Relaxed structures from a DFT study of the reaction H2S(g) → SH* + H* (dissociative adsorption) at neighbouring atoms of two dimers in one row (bare Si and bare Si) on clean Si(001)-2×1

They can include metastable forms and reference structures, such as a clean host or a free molecule. Learned potentials proposed many of the starting structures, and made any amorphous part.

A slab (H34SSi112), relaxed in r2SCAN+rVV10 with the first 64 atoms held:
147
Lattice="15.3748 0 0 0 15.3748 0 0 0 25" pbc="T T F"
H 1.922 0.789 6
H 5.766 0.789 6
H 9.609 0.789 6
H 13.453 0.789 6
H 1.922 3.055 6
H 5.766 3.055 6
H 9.609 3.055 6
H 13.453 3.055 6
H 1.922 4.633 6
H 5.766 4.633 6
H 9.609 4.633 6
H 13.453 4.633 6
H 1.922 6.899 6
H 5.766 6.899 6
H 9.609 6.899 6
H 13.453 6.899 6
H 1.922 8.476 6
H 5.766 8.476 6
H 9.609 8.476 6
H 13.453 8.476 6
H 1.922 10.742 6
H 5.766 10.742 6
H 9.609 10.742 6
H 13.453 10.742 6
H 1.922 12.32 6
H 5.766 12.32 6
H 9.609 12.32 6
H 13.453 12.32 6
H 1.922 14.586 6
H 5.766 14.586 6
H 9.609 14.586 6
H 13.453 14.586 6
Si 1.922 1.922 6.968
Si 5.766 1.922 6.968
Si 9.609 1.922 6.968
Si 13.453 1.922 6.968
Si 1.922 5.766 6.968
Si 5.766 5.766 6.968
Si 9.609 5.766 6.968
Si 13.453 5.766 6.968
Si 1.922 9.609 6.968
Si 5.766 9.609 6.968
Si 9.609 9.609 6.968
Si 13.453 9.609 6.968
Si 1.922 13.453 6.968
Si 5.766 13.453 6.968
Si 9.609 13.453 6.968
Si 13.453 13.453 6.968
Si 0 1.922 8.327
Si 3.844 1.922 8.327
Si 7.687 1.922 8.327
Si 11.531 1.922 8.327
Si 0 5.766 8.327
Si 3.844 5.766 8.327
Si 7.687 5.766 8.327
Si 11.531 5.766 8.327
Si 0 9.609 8.327
Si 3.844 9.609 8.327
Si 7.687 9.609 8.327
Si 11.531 9.609 8.327
Si 0 13.453 8.327
Si 3.844 13.453 8.327
Si 7.687 13.453 8.327
Si 11.531 13.453 8.327
Si 11.549 0.001 9.688
Si 15.319 0.002 9.68
Si 3.891 3.843 9.683
Si 7.665 3.843 9.688
Si 11.574 3.844 9.692
Si 15.338 3.842 9.689
Si 3.883 7.687 9.679
Si 7.649 7.691 9.683
Si 11.572 7.683 9.674
Si 15.335 7.686 9.68
Si 3.892 11.533 9.68
Si 7.653 11.531 9.679
Si 11.576 11.534 9.681
Si 15.346 11.532 9.685
Si 3.868 15.373 9.694
Si 7.633 15.373 9.685
Si 1.892 0 10.947
Si 1.93 3.838 10.942
Si 1.919 7.687 10.935
Si 9.618 7.686 10.932
Si 1.934 11.538 10.943
Si 9.618 11.539 10.934
Si 9.586 0 10.954
Si 9.622 3.852 10.966
Si 13.435 0.009 11.137
Si 5.78 3.839 11.135
Si 5.763 7.691 11.137
Si 13.453 7.676 11.13
Si 5.772 11.535 11.136
Si 13.462 11.527 11.138
Si 13.459 3.847 11.156
Si 5.752 15.364 11.153
Si 9.637 9.616 12.238
Si 1.923 1.92 12.278
Si 9.604 1.921 12.289
Si 1.979 5.765 12.259
Si 9.654 5.783 12.276
Si 1.988 9.61 12.256
Si 9.543 13.446 12.273
Si 1.926 13.456 12.28
Si 5.773 1.919 12.549
Si 5.737 5.762 12.534
Si 5.757 9.614 12.538
Si 13.431 9.596 12.534
Si 13.475 13.454 12.534
Si 13.452 1.92 12.567
Si 13.401 5.775 12.566
Si 5.789 13.443 12.567
Si 7.826 9.691 13.703
Si 0.11 1.808 13.824
Si 7.787 1.801 13.826
Si 3.748 2.021 13.802
Si 11.423 2.02 13.828
Si 0.095 5.764 13.765
Si 3.726 5.752 13.817
Si 7.778 5.783 13.752
Si 11.424 9.456 13.819
Si 0.104 9.603 13.763
Si 3.738 9.622 13.812
Si 3.755 13.348 13.802
Si 11.437 13.442 13.761
Si 0.111 13.57 13.824
Si 11.378 5.809 13.854
Si 7.806 13.429 13.852
Si 10.451 0.025 14.55
Si 1.082 3.8 14.537
Si 1.178 7.682 14.546
Si 10.472 11.459 14.515
Si 1.076 11.573 14.534
Si 2.869 15.37 14.543
Si 8.725 3.806 14.553
Si 8.599 7.736 14.767
Si 3.288 3.869 15.227
Si 10.935 3.885 15.204
Si 3.388 7.689 15.18
Si 3.282 11.502 15.222
Si 8.252 11.494 15.194
Si 8.246 15.325 15.244
Si 0.643 0.001 15.275
Si 10.938 7.664 15.309
H 6.227 8.008 16.431
H 7.642 9.341 16.811
S 7.517 7.971 16.864

A slab (H34SSi112), relaxed in r2SCAN+rVV10 with the first 64 atoms held:
147
Lattice="15.3748 0 0 0 15.3748 0 0 0 25" pbc="T T F"
H 1.922 0.789 6
H 5.766 0.789 6
H 9.609 0.789 6
H 13.453 0.789 6
H 1.922 3.055 6
H 5.766 3.055 6
H 9.609 3.055 6
H 13.453 3.055 6
H 1.922 4.633 6
H 5.766 4.633 6
H 9.609 4.633 6
H 13.453 4.633 6
H 1.922 6.899 6
H 5.766 6.899 6
H 9.609 6.899 6
H 13.453 6.899 6
H 1.922 8.476 6
H 5.766 8.476 6
H 9.609 8.476 6
H 13.453 8.476 6
H 1.922 10.742 6
H 5.766 10.742 6
H 9.609 10.742 6
H 13.453 10.742 6
H 1.922 12.32 6
H 5.766 12.32 6
H 9.609 12.32 6
H 13.453 12.32 6
H 1.922 14.586 6
H 5.766 14.586 6
H 9.609 14.586 6
H 13.453 14.586 6
Si 1.922 1.922 6.968
Si 5.766 1.922 6.968
Si 9.609 1.922 6.968
Si 13.453 1.922 6.968
Si 1.922 5.766 6.968
Si 5.766 5.766 6.968
Si 9.609 5.766 6.968
Si 13.453 5.766 6.968
Si 1.922 9.609 6.968
Si 5.766 9.609 6.968
Si 9.609 9.609 6.968
Si 13.453 9.609 6.968
Si 1.922 13.453 6.968
Si 5.766 13.453 6.968
Si 9.609 13.453 6.968
Si 13.453 13.453 6.968
Si 0 1.922 8.327
Si 3.844 1.922 8.327
Si 7.687 1.922 8.327
Si 11.531 1.922 8.327
Si 0 5.766 8.327
Si 3.844 5.766 8.327
Si 7.687 5.766 8.327
Si 11.531 5.766 8.327
Si 0 9.609 8.327
Si 3.844 9.609 8.327
Si 7.687 9.609 8.327
Si 11.531 9.609 8.327
Si 0 13.453 8.327
Si 3.844 13.453 8.327
Si 7.687 13.453 8.327
Si 11.531 13.453 8.327
Si 3.862 0 9.688
Si 7.624 0 9.681
Si 11.547 0 9.684
Si 15.311 0 9.681
Si 3.904 3.842 9.679
Si 7.674 3.842 9.685
Si 11.587 3.844 9.688
Si 15.35 3.844 9.687
Si 3.859 7.687 9.685
Si 7.636 7.688 9.678
Si 11.561 7.687 9.678
Si 15.312 7.687 9.681
Si 3.903 11.533 9.679
Si 7.674 11.533 9.685
Si 11.587 11.531 9.689
Si 15.35 11.531 9.688
Si 1.89 0 10.942
Si 9.578 0 10.939
Si 1.949 3.843 10.936
Si 1.89 7.688 10.942
Si 9.594 7.687 10.93
Si 1.949 11.531 10.937
Si 9.633 3.842 10.958
Si 9.632 11.532 10.959
Si 5.741 0 11.146
Si 13.426 0 11.139
Si 5.793 3.834 11.131
Si 5.746 7.687 11.128
Si 13.434 7.687 11.144
Si 5.793 11.54 11.132
Si 13.474 3.852 11.151
Si 13.473 11.523 11.151
Si 1.922 1.924 12.266
Si 9.607 1.913 12.275
Si 1.92 5.763 12.266
Si 9.673 5.775 12.261
Si 1.921 9.612 12.267
Si 9.673 9.598 12.262
Si 1.923 13.451 12.266
Si 9.607 13.462 12.277
Si 13.455 1.92 12.547
Si 5.75 5.762 12.526
Si 5.75 9.612 12.527
Si 13.456 13.454 12.547
Si 5.772 1.922 12.557
Si 13.433 5.772 12.563
Si 13.433 9.602 12.563
Si 5.772 13.452 12.557
Si 7.801 5.775 13.734
Si 7.8 9.599 13.737
Si 0.107 1.816 13.804
Si 7.798 1.796 13.82
Si 3.739 2.032 13.802
Si 11.431 2.015 13.805
Si 3.737 5.653 13.799
Si 11.411 5.811 13.829
Si 0.099 5.872 13.797
Si 0.099 9.501 13.798
Si 11.412 9.564 13.829
Si 3.737 9.724 13.801
Si 3.739 13.345 13.801
Si 11.432 13.36 13.806
Si 0.107 13.556 13.803
Si 7.797 13.578 13.821
Si 2.854 0.002 14.531
Si 10.531 0 14.548
Si 0.988 3.847 14.537
Si 8.745 3.799 14.526
Si 2.859 7.688 14.527
Si 0.988 11.525 14.537
Si 8.745 11.575 14.527
Si 8.737 7.686 14.753
Si 10.948 3.887 15.178
Si 0.64 7.686 15.249
Si 10.949 11.488 15.178
Si 0.635 -0.001 15.257
Si 8.308 0 15.298
Si 3.216 3.843 15.266
Si 11.046 7.687 15.26
Si 3.216 11.535 15.266
S 7.599 7.665 16.871
H 8.312 6.659 17.42
H 8.36 8.603 17.473
